Relaxed structures from a DFT study of an adlayer of EtCp on Ni-terminated δ-Ni2Si(100) (axes b < a < c)

They can include metastable forms and reference structures, such as a clean host or a free molecule. Learned potentials proposed many of the starting structures, and made any amorphous part.

A slab (C21H27Ni48Si24), relaxed in rev-vdW-DF2 with the first 32 atoms held:
120
Lattice="10.2355 0 0 -0.551 10.2207 0 0 0 27.5" pbc="T T F"
Ni 0.311 1.679 6
Ni 7.85 4.234 6
Ni 5.154 6.789 6
Ni 2.457 9.344 6
Ni 4.737 0.949 6.646
Ni 2.041 3.504 6.646
Ni 9.58 6.059 6.646
Ni 6.883 8.614 6.646
Si 9.008 0.055 6.872
Si 6.311 2.61 6.872
Si 3.615 5.165 6.872
Si 0.918 7.72 6.872
Si 2.542 1.332 7.232
Si -0.155 3.887 7.232
Si 7.384 6.443 7.232
Si 4.687 8.998 7.232
Ni 8.507 2.226 7.459
Ni 5.81 4.782 7.459
Ni 3.114 7.337 7.459
Ni 0.417 9.892 7.459
Ni 6.777 0.401 8.104
Ni 4.081 2.956 8.104
Ni 1.384 5.511 8.104
Ni 8.923 8.067 8.104
Ni 0.762 2.154 8.508
Ni 8.3 4.709 8.508
Ni 5.604 7.264 8.508
Ni 2.907 9.819 8.508
Ni 9.268 0.329 9.154
Ni 6.571 2.884 9.154
Ni 3.874 5.439 9.154
Ni 1.178 7.994 9.154
Si 4.982 1.21 9.218
Si 2.3 3.773 9.309
Si 9.832 6.335 9.343
Si 7.136 8.875 9.295
Si 8.752 2.482 9.754
Si 6.062 5.041 9.758
Si 3.344 7.578 9.78
Si 0.648 10.138 9.766
Ni 2.779 1.586 9.892
Ni 0.099 4.153 9.87
Ni 7.629 6.703 9.925
Ni 4.919 9.247 9.871
Ni 7.21 0.83 10.553
Ni 4.498 3.416 10.565
Ni 1.803 5.946 10.626
Ni 9.331 8.515 10.611
Ni 0.383 1.739 11.046
Ni 7.95 4.324 11.063
Ni 5.21 6.844 11.067
Ni 2.481 9.398 11.085
Ni 4.746 0.951 11.417
Ni 6.847 8.637 11.535
Ni 2.088 3.513 11.57
Ni 9.656 6.079 11.62
Si 6.333 2.62 11.85
Si 8.936 0.026 11.99
Si 3.637 5.12 11.988
Si 0.883 7.755 11.999
Si -0.126 3.859 12.129
Si 2.57 1.334 12.193
Ni 8.52 2.217 12.217
Ni 5.846 4.793 12.234
Si 7.433 6.488 12.24
Ni 3.087 7.314 12.231
Si 4.664 9.008 12.169
Ni 0.386 9.931 12.299
Ni 6.63 0.517 12.961
Ni 4.249 2.794 12.983
Ni 8.849 8.147 13.093
Ni 1.433 5.345 13.209
H 9.681 0.257 14.601
H 8.331 3.675 14.649
H 6.993 8.812 14.569
C 5.509 0.608 14.707
C 4.449 1.647 14.704
H 4.676 5.913 14.785
H 9.417 6.038 14.798
C 6.757 1.273 14.949
C 5.111 2.899 14.947
C 0.727 4.407 14.944
C 0.222 5.742 14.87
C 1.341 6.626 14.934
H 1.288 7.711 14.925
H 3.442 1.401 15.04
H 0.143 3.491 14.981
H 3.918 7.476 15.048
C 7.981 8.558 14.96
H 4.738 9.811 15.037
C 6.508 2.674 15.067
C 2.145 4.479 15.07
C 2.54 5.857 15.075
C 9.08 9.497 15.074
H 2.781 3.614 15.194
H 7.046 4.725 15.233
H 7.674 0.789 15.284
H 4.663 3.836 15.265
C 7.508 3.734 15.384
C 3.895 6.423 15.377
H 1.111 1.504 15.675
C 8.142 7.622 16.044
H 1.751 9.55 15.995
C -0.35 9.109 16.171
H 7.468 6.794 16.262
C 0.889 9.803 16.648
C 1.3 1.108 16.686
C 8.061 3.617 16.813
C 9.286 7.963 16.763
C 4.221 6.336 16.876
H 8.553 2.645 16.968
H 8.796 4.411 17.015
H 2.213 1.587 17.072
H 5.198 6.796 17.087
H 4.252 5.29 17.219
H 0.458 1.408 17.327
H 3.46 6.862 17.473
H 7.25 3.703 17.552
H 9.687 7.426 17.624
H 1.152 9.425 17.649

A slab (C21H27Ni48Si24), relaxed in rev-vdW-DF2 with the first 32 atoms held:
120
Lattice="10.2355 0 0 -0.551 10.2207 0 0 0 27.5" pbc="T T F"
Ni 0.311 1.679 6
Ni 7.85 4.234 6
Ni 5.154 6.789 6
Ni 2.457 9.344 6
Ni 4.737 0.949 6.646
Ni 2.041 3.504 6.646
Ni 9.58 6.059 6.646
Ni 6.883 8.614 6.646
Si 9.008 0.055 6.872
Si 6.311 2.61 6.872
Si 3.615 5.165 6.872
Si 0.918 7.72 6.872
Si 2.542 1.332 7.232
Si -0.155 3.887 7.232
Si 7.384 6.443 7.232
Si 4.687 8.998 7.232
Ni 8.507 2.226 7.459
Ni 5.81 4.782 7.459
Ni 3.114 7.337 7.459
Ni 0.417 9.892 7.459
Ni 6.777 0.401 8.104
Ni 4.081 2.956 8.104
Ni 1.384 5.511 8.104
Ni 8.923 8.067 8.104
Ni 0.762 2.154 8.508
Ni 8.3 4.709 8.508
Ni 5.604 7.264 8.508
Ni 2.907 9.819 8.508
Ni 9.268 0.329 9.154
Ni 6.571 2.884 9.154
Ni 3.874 5.439 9.154
Ni 1.178 7.994 9.154
Si 4.998 1.218 9.326
Si 2.3 3.771 9.315
Si 9.834 6.324 9.303
Si 7.128 8.882 9.274
Si 3.368 7.592 9.721
Si 8.746 2.491 9.774
Si 6.038 5.046 9.761
Si 0.67 10.144 9.771
Ni 2.804 1.593 9.93
Ni 0.094 4.151 9.919
Ni 7.612 6.688 9.892
Ni 4.92 9.242 9.934
Ni 7.181 0.859 10.533
Ni 9.323 8.484 10.542
Ni 4.555 3.444 10.615
Ni 1.847 6.001 10.588
Ni 0.375 1.746 11.038
Ni 7.804 4.271 11.066
Ni 5.049 6.757 11.148
Ni 2.512 9.274 11.079
Ni 9.537 6.033 11.537
Ni 6.832 8.556 11.478
Ni 4.738 0.896 11.562
Ni 2.055 3.501 11.551
Si 8.979 0.026 11.883
Si 0.859 7.659 11.976
Si 6.263 2.534 12.116
Si 3.55 5.129 12.11
Si 2.557 1.315 12.248
Ni 8.497 2.212 12.216
Si -0.152 3.873 12.242
Si 7.348 6.404 12.188
Ni 0.406 9.868 12.178
Si 4.635 8.929 12.259
Ni 5.783 4.759 12.572
Ni 3.036 7.297 12.72
Ni 6.841 0.275 12.895
Ni 8.804 8.125 12.948
Ni 4.104 2.881 12.99
Ni 1.343 5.468 12.973
H 1.939 8.341 14.492
C 5.545 4.763 14.643
H 0.211 6.329 14.583
C 4.331 3.94 14.733
H 8.325 5.138 14.656
C 2.26 7.321 14.738
C 7.643 8.523 14.694
C 7.055 9.876 14.684
H 1.703 0.173 14.779
H 3.331 4.358 14.822
H 5.49 5.845 14.79
C 1.26 6.245 14.894
H 7.052 7.626 14.875
C 8.685 0.553 15.015
H 0.733 2.463 14.988
C 9.026 8.656 14.987
H 8.588 1.631 15.108
H 6.04 10.035 15.073
C 4.717 2.662 15.206
C 6.624 3.969 15.206
H 4.95 8.203 15.187
C 9.318 10.06 15.176
H 9.668 7.863 15.368
H 4.04 1.865 15.505
C 6.12 2.709 15.507
C 7.992 4.499 15.496
C 0.966 0.38 15.584
H 8.721 3.675 15.561
C 3.225 7.116 15.793
C 0.976 1.874 15.888
H 6.688 1.89 15.941
H 3.32 9.917 15.938
C 1.652 5.46 15.996
C 4.373 8.017 16.108
H 1.965 2.199 16.239
H 1.117 4.587 16.369
C 2.845 5.992 16.531
H 0.774 10.025 16.457
H 0.242 2.123 16.672
C 3.913 9.366 16.683
C 8.03 5.309 16.803
H 7.322 6.151 16.769
H 5.05 7.52 16.823
H 9.035 5.72 16.984
H 4.772 9.992 16.972
H 3.408 5.575 17.367
H 3.285 9.217 17.574
H 7.754 4.676 17.659

A slab (C21H27Ni48Si24), relaxed in rev-vdW-DF2 with the first 32 atoms held:
120
Lattice="10.2355 0 0 -0.551 10.2207 0 0 0 27.5" pbc="T T F"
Ni 0.311 1.679 6
Ni 7.85 4.234 6
Ni 5.154 6.789 6
Ni 2.457 9.344 6
Ni 4.737 0.949 6.646
Ni 2.041 3.504 6.646
Ni 9.58 6.059 6.646
Ni 6.883 8.614 6.646
Si 9.008 0.055 6.872
Si 6.311 2.61 6.872
Si 3.615 5.165 6.872
Si 0.918 7.72 6.872
Si 2.542 1.332 7.232
Si -0.155 3.887 7.232
Si 7.384 6.443 7.232
Si 4.687 8.998 7.232
Ni 8.507 2.226 7.459
Ni 5.81 4.782 7.459
Ni 3.114 7.337 7.459
Ni 0.417 9.892 7.459
Ni 6.777 0.401 8.104
Ni 4.081 2.956 8.104
Ni 1.384 5.511 8.104
Ni 8.923 8.067 8.104
Ni 0.762 2.154 8.508
Ni 8.3 4.709 8.508
Ni 5.604 7.264 8.508
Ni 2.907 9.819 8.508
Ni 9.268 0.329 9.154
Ni 6.571 2.884 9.154
Ni 3.874 5.439 9.154
Ni 1.178 7.994 9.154
Si 4.989 1.206 9.271
Si 2.29 3.769 9.302
Si 9.834 6.331 9.315
Si 7.137 8.888 9.323
Si 3.354 7.606 9.72
Si 8.761 2.479 9.775
Si 6.05 5.052 9.769
Si 0.668 10.132 9.76
Ni 2.772 1.568 9.899
Ni 0.097 4.147 9.923
Ni 7.633 6.719 9.924
Ni 4.918 9.243 9.935
Ni 7.222 0.824 10.533
Ni 4.47 3.384 10.533
Ni 1.842 6 10.585
Ni 9.387 8.565 10.622
Ni 7.91 4.299 11.038
Ni 0.345 1.629 11.076
Ni 5.082 6.838 11.081
Ni 2.429 9.238 11.157
Ni 4.679 0.895 11.48
Ni 2.022 3.452 11.539
Ni 9.576 6.068 11.551
Ni 6.832 8.613 11.562
Si 6.289 2.584 11.818
Si 3.556 5.108 11.945
Si 0.886 7.648 12.105
Si 8.387 10.219 12.112
Si 2.507 1.293 12.204
Ni 8.485 2.213 12.235
Si -0.172 3.881 12.245
Ni 5.782 4.763 12.191
Si 7.359 6.455 12.234
Si 4.62 8.938 12.259
Ni 0.393 9.859 12.584
Ni 3.08 7.248 12.725
Ni 6.636 0.456 12.888
Ni 4.175 2.845 12.938
Ni 1.349 5.452 12.969
Ni 8.836 8.077 12.997
H 4.198 6.192 14.481
H 2.35 4.289 14.58
C 5.956 1.139 14.69
C 4.664 1.85 14.732
H 0.979 2.198 14.742
H 8.04 4.742 14.701
H 0.274 7.357 14.738
C -0.255 8.304 14.7
C 0.422 9.604 14.652
C 6.971 2.143 14.835
C 3.157 6.411 14.752
H 1.504 9.668 14.796
H 8.037 1.95 14.933
C 4.949 3.239 14.898
C 6.378 3.413 14.945
C 2.157 5.33 14.867
H 6.498 5.549 15.025
H 6.058 0.134 15.111
H 3.741 1.366 15.053
C 8.67 8.514 15.193
C 0.067 0.339 15.272
H 4.247 3.991 15.259
C 7.109 4.672 15.294
H 3.661 9.269 15.355
H 7.982 7.73 15.508
H 5.652 7.824 15.53
C 0.459 1.745 15.608
C 8.564 9.903 15.562
H 9.804 2.367 15.795
C 2.868 7.337 15.815
H 8.238 0.133 16.024
C 1.314 5.655 15.954
C 3.691 8.531 16.177
H 0.467 5.057 16.294
C 1.751 6.872 16.519
C 5.155 8.157 16.455
H 2.261 1.17 16.716
C 1.372 1.806 16.845
C 7.456 4.737 16.792
H 5.72 9.012 16.855
H 1.715 2.835 17.033
H 7.995 5.668 17.026
H 8.094 3.888 17.084
H 3.251 9.022 17.061
H 5.215 7.339 17.189
H 6.546 4.7 17.41
H 1.277 7.393 17.351
H 0.838 1.447 17.737

A slab (C28H36Ni48Si24), relaxed in rev-vdW-DF2 with the first 32 atoms held:
136
Lattice="10.2355 0 0 -0.551 10.2207 0 0 0 27.5" pbc="T T F"
Ni 0.311 1.679 6
Ni 7.85 4.234 6
Ni 5.154 6.789 6
Ni 2.457 9.344 6
Ni 4.737 0.949 6.646
Ni 2.041 3.504 6.646
Ni 9.58 6.059 6.646
Ni 6.883 8.614 6.646
Si 9.008 0.055 6.872
Si 6.311 2.61 6.872
Si 3.615 5.165 6.872
Si 0.918 7.72 6.872
Si 2.542 1.332 7.232
Si -0.155 3.887 7.232
Si 7.384 6.443 7.232
Si 4.687 8.998 7.232
Ni 8.507 2.226 7.459
Ni 5.81 4.782 7.459
Ni 3.114 7.337 7.459
Ni 0.417 9.892 7.459
Ni 6.777 0.401 8.104
Ni 4.081 2.956 8.104
Ni 1.384 5.511 8.104
Ni 8.923 8.067 8.104
Ni 0.762 2.154 8.508
Ni 8.3 4.709 8.508
Ni 5.604 7.264 8.508
Ni 2.907 9.819 8.508
Ni 9.268 0.329 9.154
Ni 6.571 2.884 9.154
Ni 3.874 5.439 9.154
Ni 1.178 7.994 9.154
Si 4.992 1.219 9.211
Si 2.295 3.779 9.333
Si 9.825 6.331 9.345
Si 7.158 8.873 9.36
Si 0.663 10.154 9.738
Si 8.741 2.467 9.787
Si 6.045 5.043 9.775
Si 3.338 7.573 9.791
Ni 4.936 9.244 9.842
Ni 2.788 1.594 9.868
Ni 0.078 4.129 9.928
Ni 7.631 6.703 9.992
Ni 7.21 0.803 10.569
Ni 4.481 3.429 10.607
Ni 1.784 5.907 10.564
Ni 9.392 8.584 10.611
Ni 7.881 4.305 11.033
Ni 5.225 6.871 11.01
Ni 0.35 1.647 11.058
Ni 2.427 9.376 11.074
Ni 4.736 0.911 11.391
Ni 2.017 3.431 11.572
Ni 9.56 6.059 11.594
Ni 6.878 8.622 11.627
Si 6.267 2.582 11.995
Si 0.886 7.675 12.052
Si 4.659 8.99 12.127
Si 8.943 0.032 12.168
Si 2.563 1.288 12.16
Ni 8.501 2.24 12.204
Si 3.511 5.047 12.152
Ni 3.113 7.287 12.21
Si -0.163 3.909 12.257
Ni 5.747 4.784 12.252
Si 7.408 6.482 12.413
Ni 0.422 9.921 12.552
Ni 6.682 0.527 12.987
Ni 4.158 2.757 13.04
Ni 1.383 5.485 13.009
Ni 8.957 8.117 12.995
H 5.743 4.927 13.923
C 6.62 5.705 14.071
H 8.182 4.149 14.563
H 5.29 7.454 14.642
H 0.801 7.685 14.626
C 0.084 8.503 14.587
C 0.497 9.897 14.624
H 3.364 9.373 14.739
C 4.477 0.086 14.774
C 3.938 1.405 14.797
H 2.194 4.112 14.756
H 1.536 10.154 14.793
C 5.894 0.168 14.872
C 6.264 1.55 14.872
H 0.608 2.423 14.933
C 5.012 2.352 14.936
C 7.587 4.985 14.929
C 1.781 5.103 14.979
C 6.03 6.728 14.974
H 2.92 1.644 15.105
C 8.98 8.429 15.074
H 5.992 9.538 15.08
H 7.219 1.935 15.226
H 3.68 6.319 15.206
C -0.022 0.413 15.272
H 8.514 7.509 15.414
C 2.649 6.157 15.508
C 8.622 9.756 15.517
C 0.082 1.836 15.707
H 5.399 4.358 15.728
H 9.953 4.518 15.652
H 9.31 2.278 15.801
C 0.559 5.189 15.76
C 4.831 3.455 15.96
H 3.772 3.749 15.972
H 7.689 10.027 16.008
C 7.525 5.498 16.19
C 6.551 6.581 16.231
C 1.974 6.842 16.502
C 0.673 6.228 16.655
H 3.439 8.333 16.937
H 1.808 1.501 17.02
H 8.11 5.156 17.044
C 0.811 1.967 17.058
H 1.768 8.884 17.099
H 5.678 8.293 17.163
H 0.938 3.024 17.336
C 2.443 8.026 17.29
H 6.303 2.775 17.438
C 5.224 2.986 17.37
H -0.094 6.565 17.353
C 6.182 7.359 17.462
H 4.68 2.07 17.651
H 0.241 1.458 17.849
H 8.135 8.258 17.881
H 5.426 6.781 18.026
H 4.984 3.766 18.109
C 7.355 7.677 18.396
H 7.819 6.759 18.787
C 2.487 7.767 18.802
H 3.162 6.93 19.036
H 1.49 7.506 19.188
H 7.01 8.264 19.261
H 2.838 8.657 19.346

A slab (C28H36Ni48Si24), relaxed in rev-vdW-DF2 with the first 32 atoms held:
136
Lattice="10.2355 0 0 -0.551 10.2207 0 0 0 27.5" pbc="T T F"
Ni 0.311 1.679 6
Ni 7.85 4.234 6
Ni 5.154 6.789 6
Ni 2.457 9.344 6
Ni 4.737 0.949 6.646
Ni 2.041 3.504 6.646
Ni 9.58 6.059 6.646
Ni 6.883 8.614 6.646
Si 9.008 0.055 6.872
Si 6.311 2.61 6.872
Si 3.615 5.165 6.872
Si 0.918 7.72 6.872
Si 2.542 1.332 7.232
Si -0.155 3.887 7.232
Si 7.384 6.443 7.232
Si 4.687 8.998 7.232
Ni 8.507 2.226 7.459
Ni 5.81 4.782 7.459
Ni 3.114 7.337 7.459
Ni 0.417 9.892 7.459
Ni 6.777 0.401 8.104
Ni 4.081 2.956 8.104
Ni 1.384 5.511 8.104
Ni 8.923 8.067 8.104
Ni 0.762 2.154 8.508
Ni 8.3 4.709 8.508
Ni 5.604 7.264 8.508
Ni 2.907 9.819 8.508
Ni 9.268 0.329 9.154
Ni 6.571 2.884 9.154
Ni 3.874 5.439 9.154
Ni 1.178 7.994 9.154
Si 5.002 1.213 9.259
Si 2.293 3.784 9.307
Si 9.818 6.338 9.326
Si 7.151 8.88 9.353
Si 3.355 7.594 9.735
Si 8.739 2.478 9.778
Si 6.047 5.039 9.778
Si 0.677 10.15 9.758
Ni 2.792 1.601 9.855
Ni 0.086 4.155 9.908
Ni 4.93 9.235 9.898
Ni 7.619 6.706 9.986
Ni 7.201 0.81 10.553
Ni 4.516 3.396 10.611
Ni 1.831 5.989 10.583
Ni 9.394 8.582 10.59
Ni 0.34 1.667 11.035
Ni 7.894 4.315 11.022
Ni 5.106 6.813 11.048
Ni 2.424 9.239 11.131
Ni 4.7 0.875 11.437
Ni 2.001 3.479 11.542
Ni 9.568 6.086 11.575
Ni 6.843 8.578 11.604
Si 6.266 2.552 12.028
Si 3.54 5.087 11.998
Si 8.906 0.02 12.112
Si 2.485 1.29 12.096
Si 0.9 7.674 12.091
Ni 8.486 2.226 12.196
Si -0.187 3.912 12.226
Si 4.644 8.916 12.196
Ni 5.762 4.745 12.287
Si 7.42 6.449 12.388
Ni 0.39 9.93 12.546
Ni 3.1 7.247 12.672
Ni 6.643 0.451 12.954
Ni 4.06 2.681 13.003
Ni 1.326 5.5 12.991
Ni 8.928 8.133 12.955
H 5.876 4.908 14.007
C 6.727 5.712 14.105
H 3.702 0.211 14.163
C 4.333 1.053 14.447
H 4.099 5.957 14.473
C 0.171 8.889 14.508
C 0.983 0.081 14.636
H 8.319 4.185 14.634
H 5.492 7.555 14.615
H 0.953 8.141 14.587
C 3.123 6.394 14.683
H 1.972 0.482 14.839
C 5.74 0.832 14.794
H 2.034 4.413 14.78
H 0.29 2.749 14.912
C 9.045 8.652 14.928
C 7.743 5.048 14.96
C 1.991 5.495 14.958
C 6.209 6.814 14.96
H 5.541 10.024 14.985
C 3.91 2.265 15.064
C 10.034 0.691 15.198
H 2.87 2.552 15.236
H 8.704 7.687 15.305
C 8.519 9.927 15.358
C 9.988 2.117 15.644
C 3 7.477 15.621
C 6.098 1.911 15.67
H 8.949 2.477 15.657
H 3.684 8.322 15.709
C 5.008 2.769 15.845
H 7.524 10.079 15.773
C 1.25 6.068 16.012
H 7.06 2.016 16.167
C 7.754 5.657 16.18
C 6.793 6.755 16.193
H 5.218 4.86 16.3
H 0.346 5.643 16.445
C 1.87 7.282 16.421
C 4.882 3.929 16.785
C 0.373 2.3 17.041
H 3.81 4.087 17
H 8.378 5.368 17.026
H 5.999 8.559 17.012
H 1.412 1.937 17.066
H 0.44 8.676 17.19
H 0.379 3.36 17.337
C 6.455 7.621 17.373
C 1.391 8.204 17.501
H 2.116 9.028 17.615
H 10.04 1.731 17.792
H 8.432 8.459 17.778
H 6.729 3.626 17.914
H 5.658 7.116 17.954
C 5.651 3.743 18.095
C 7.625 7.934 18.309
H 5.301 2.849 18.635
H 8.047 7.015 18.744
H 5.517 4.615 18.753
H 0.453 6.684 18.761
C 1.187 7.499 18.847
H 7.296 8.572 19.142
H 2.131 7.061 19.206
H 0.819 8.201 19.609

A slab (C28H36Ni48Si24), relaxed in rev-vdW-DF2 with the first 32 atoms held:
136
Lattice="10.2355 0 0 -0.551 10.2207 0 0 0 27.5" pbc="T T F"
Ni 0.311 1.679 6
Ni 7.85 4.234 6
Ni 5.154 6.789 6
Ni 2.457 9.344 6
Ni 4.737 0.949 6.646
Ni 2.041 3.504 6.646
Ni 9.58 6.059 6.646
Ni 6.883 8.614 6.646
Si 9.008 0.055 6.872
Si 6.311 2.61 6.872
Si 3.615 5.165 6.872
Si 0.918 7.72 6.872
Si 2.542 1.332 7.232
Si -0.155 3.887 7.232
Si 7.384 6.443 7.232
Si 4.687 8.998 7.232
Ni 8.507 2.226 7.459
Ni 5.81 4.782 7.459
Ni 3.114 7.337 7.459
Ni 0.417 9.892 7.459
Ni 6.777 0.401 8.104
Ni 4.081 2.956 8.104
Ni 1.384 5.511 8.104
Ni 8.923 8.067 8.104
Ni 0.762 2.154 8.508
Ni 8.3 4.709 8.508
Ni 5.604 7.264 8.508
Ni 2.907 9.819 8.508
Ni 9.268 0.329 9.154
Ni 6.571 2.884 9.154
Ni 3.874 5.439 9.154
Ni 1.178 7.994 9.154
Si 4.989 1.217 9.253
Si 2.298 3.772 9.323
Si 9.823 6.332 9.343
Si 7.151 8.871 9.366
Si 0.659 10.153 9.746
Si 8.743 2.47 9.785
Si 6.055 5.046 9.771
Si 3.34 7.581 9.791
Ni 2.782 1.588 9.894
Ni 0.086 4.131 9.912
Ni 4.929 9.242 9.883
Ni 7.634 6.703 10.002
Ni 7.203 0.805 10.542
Ni 4.494 3.43 10.571
Ni 1.786 5.917 10.552
Ni 9.389 8.576 10.617
Ni 0.362 1.67 11.05
Ni 7.908 4.317 11.026
Ni 5.222 6.87 11.006
Ni 2.415 9.378 11.073
Ni 4.704 0.908 11.439
Ni 2.031 3.45 11.559
Ni 9.589 6.054 11.592
Ni 6.887 8.589 11.632
Si 6.263 2.564 11.981
Si 8.925 0.028 12.126
Si 3.541 5.072 12.102
Si 0.899 7.688 12.054
Si 2.572 1.319 12.223
Ni 8.498 2.236 12.194
Si -0.146 3.905 12.237
Ni 5.773 4.778 12.229
Ni 3.123 7.302 12.207
Si 4.667 9 12.204
Si 7.439 6.455 12.437
Ni 0.394 9.933 12.514
Ni 6.644 0.48 12.935
Ni 4.155 2.825 13.003
Ni 1.428 5.498 12.996
Ni 8.983 8.087 13.018
H 5.663 5.017 13.898
C 6.606 5.699 14.086
H 9.068 1.993 14.631
H 8.018 4.015 14.631
H 2.474 4.176 14.633
H 5.375 7.531 14.634
H 1.085 7.712 14.596
C 0.249 8.412 14.574
C 0.432 9.859 14.595
H 1.969 0.085 14.729
C 6.192 1.518 14.689
H 7.177 1.946 14.866
C 4.98 2.358 14.889
C 1.951 5.098 14.926
C 5.831 0.18 15.028
C 7.461 4.882 14.979
C 6.054 6.753 14.981
C 9.18 8.117 15.078
H 5.964 9.564 15.146
C 10.028 0.193 15.205
H 0.444 2.212 15.253
H 5.12 3.381 15.263
H -0.132 4.321 15.34
C 9.762 1.637 15.431
H 8.858 7.131 15.401
C 4.487 0.184 15.5
C 4.01 1.496 15.524
H 3.748 6.365 15.472
C 8.599 9.368 15.475
C 0.671 4.996 15.615
H 2.168 2.588 15.705
C 2.713 6.099 15.675
H 3.391 9.525 15.846
H 7.624 9.478 15.94
C 7.36 5.369 16.248
C 2.84 1.979 16.323
C 6.492 6.538 16.259
H 2.256 1.117 16.682
C 0.667 5.886 16.667
C 1.943 6.566 16.722
C 9.197 1.95 16.819
H 9.029 3.028 16.947
H 8.241 1.435 16.994
H 7.852 4.956 17.128
H 3.799 3.744 17.195
H 5.639 8.259 17.195
H 0.993 9.17 17.175
H -0.162 6.059 17.353
C 3.279 2.832 17.524
C 6.128 7.316 17.49
H 3.28 8.041 17.489
H 9.903 1.624 17.599
C 2.337 7.552 17.781
H 8.097 8.177 17.911
H 2.4 3.147 18.108
H 5.364 6.745 18.052
C 1.271 8.613 18.083
H 3.955 2.265 18.182
C 7.308 7.61 18.425
H 0.352 8.156 18.479
H 2.562 7.006 18.718
H 7.756 6.681 18.808
H 1.636 9.333 18.831
H 6.976 8.198 19.292

A slab (C28H36Ni48Si24), relaxed in rev-vdW-DF2 with the first 32 atoms held:
136
Lattice="10.2355 0 0 -0.551 10.2207 0 0 0 27.5" pbc="T T F"
Ni 0.311 1.679 6
Ni 7.85 4.234 6
Ni 5.154 6.789 6
Ni 2.457 9.344 6
Ni 4.737 0.949 6.646
Ni 2.041 3.504 6.646
Ni 9.58 6.059 6.646
Ni 6.883 8.614 6.646
Si 9.008 0.055 6.872
Si 6.311 2.61 6.872
Si 3.615 5.165 6.872
Si 0.918 7.72 6.872
Si 2.542 1.332 7.232
Si -0.155 3.887 7.232
Si 7.384 6.443 7.232
Si 4.687 8.998 7.232
Ni 8.507 2.226 7.459
Ni 5.81 4.782 7.459
Ni 3.114 7.337 7.459
Ni 0.417 9.892 7.459
Ni 6.777 0.401 8.104
Ni 4.081 2.956 8.104
Ni 1.384 5.511 8.104
Ni 8.923 8.067 8.104
Ni 0.762 2.154 8.508
Ni 8.3 4.709 8.508
Ni 5.604 7.264 8.508
Ni 2.907 9.819 8.508
Ni 9.268 0.329 9.154
Ni 6.571 2.884 9.154
Ni 3.874 5.439 9.154
Ni 1.178 7.994 9.154
Si 4.986 1.213 9.247
Si 2.297 3.778 9.322
Si 9.837 6.344 9.388
Si 7.15 8.874 9.35
Si 8.739 2.482 9.769
Si 6.064 5.04 9.764
Si 3.326 7.573 9.795
Si 0.656 10.148 9.756
Ni 2.781 1.583 9.885
Ni 0.086 4.143 9.909
Ni 4.915 9.231 9.879
Ni 7.648 6.712 9.994
Ni 7.175 0.819 10.527
Ni 4.494 3.423 10.572
Ni 1.77 5.928 10.602
Ni 9.422 8.566 10.65
Ni 0.355 1.698 11.027
Ni 7.928 4.353 11.032
Ni 5.239 6.831 10.993
Ni 2.378 9.344 11.093
Ni 4.688 0.89 11.434
Ni 2.034 3.435 11.543
Ni 6.808 8.598 11.592
Ni 9.616 6.115 11.657
Si 6.26 2.549 11.947
Si 8.88 0.034 12.024
Si 3.558 5.048 12.081
Si 2.564 1.295 12.208
Ni 8.491 2.244 12.162
Si -0.169 3.918 12.22
Ni 5.778 4.747 12.242
Ni 3.148 7.265 12.168
Si 4.632 9.003 12.216
Si 7.386 6.452 12.413
Si 0.933 7.696 12.358
Ni 0.348 9.981 12.515
Ni 6.64 0.474 12.944
Ni 4.161 2.779 13.007
Ni 8.821 8.132 12.974
Ni 1.453 5.348 13.066
H 5.692 4.969 13.934
C 6.614 5.674 14.099
C 0.939 8.007 14.426
H 2.323 3.573 14.466
H 8.135 4.058 14.535
C 0.939 9.493 14.466
H 9.096 1.385 14.561
H 1.85 10.065 14.631
C 6.276 1.7 14.66
H 7.181 2.302 14.704
H 5.403 7.504 14.725
C 9.788 7.607 14.748
C -0.373 9.942 14.76
H 0.527 1.82 14.904
C 4.95 2.317 14.912
C 1.934 4.519 14.873
C 7.565 4.898 14.925
H 1.768 7.465 14.895
C 9.007 8.77 14.921
C 6.2 0.331 15.039
H 9.508 6.596 15.029
C 6.122 6.738 15.019
C 9.979 1.094 15.163
H 6.504 9.897 15.211
H 4.923 3.355 15.274
H 3.872 5.645 15.261
H 8.007 8.785 15.348
H -0.15 3.891 15.48
C 4.9 0.112 15.609
C 4.189 1.306 15.621
C 2.847 5.426 15.56
C 0.725 4.5 15.687
H 2.201 2.101 15.891
H 3.997 9.388 16.028
C 7.587 5.42 16.182
C 6.705 6.576 16.248
C 2.975 1.567 16.459
C 9.621 1.176 16.655
C 0.889 5.368 16.743
C 2.207 5.954 16.671
H 2.542 0.607 16.78
H 8.779 0.511 16.899
H 9.325 2.202 16.922
H 8.189 5.048 17.011
H 1.411 8.591 17.146
H 3.677 7.389 17.225
H 5.988 8.349 17.205
H 0.239 0.894 17.288
H 3.702 3.396 17.413
H 0.146 5.6 17.505
C 6.495 7.409 17.48
C 2.762 6.946 17.649
H 8.53 8.213 17.623
C 3.318 2.406 17.702
C 1.774 8.054 18.037
H 5.799 6.879 18.157
H 4.08 1.902 18.314
H 2.42 2.565 18.317
C 7.781 7.718 18.258
H 3.079 6.42 18.57
H 0.893 7.645 18.554
H 8.238 6.798 18.653
H 2.246 8.786 18.71
H 7.568 8.375 19.114
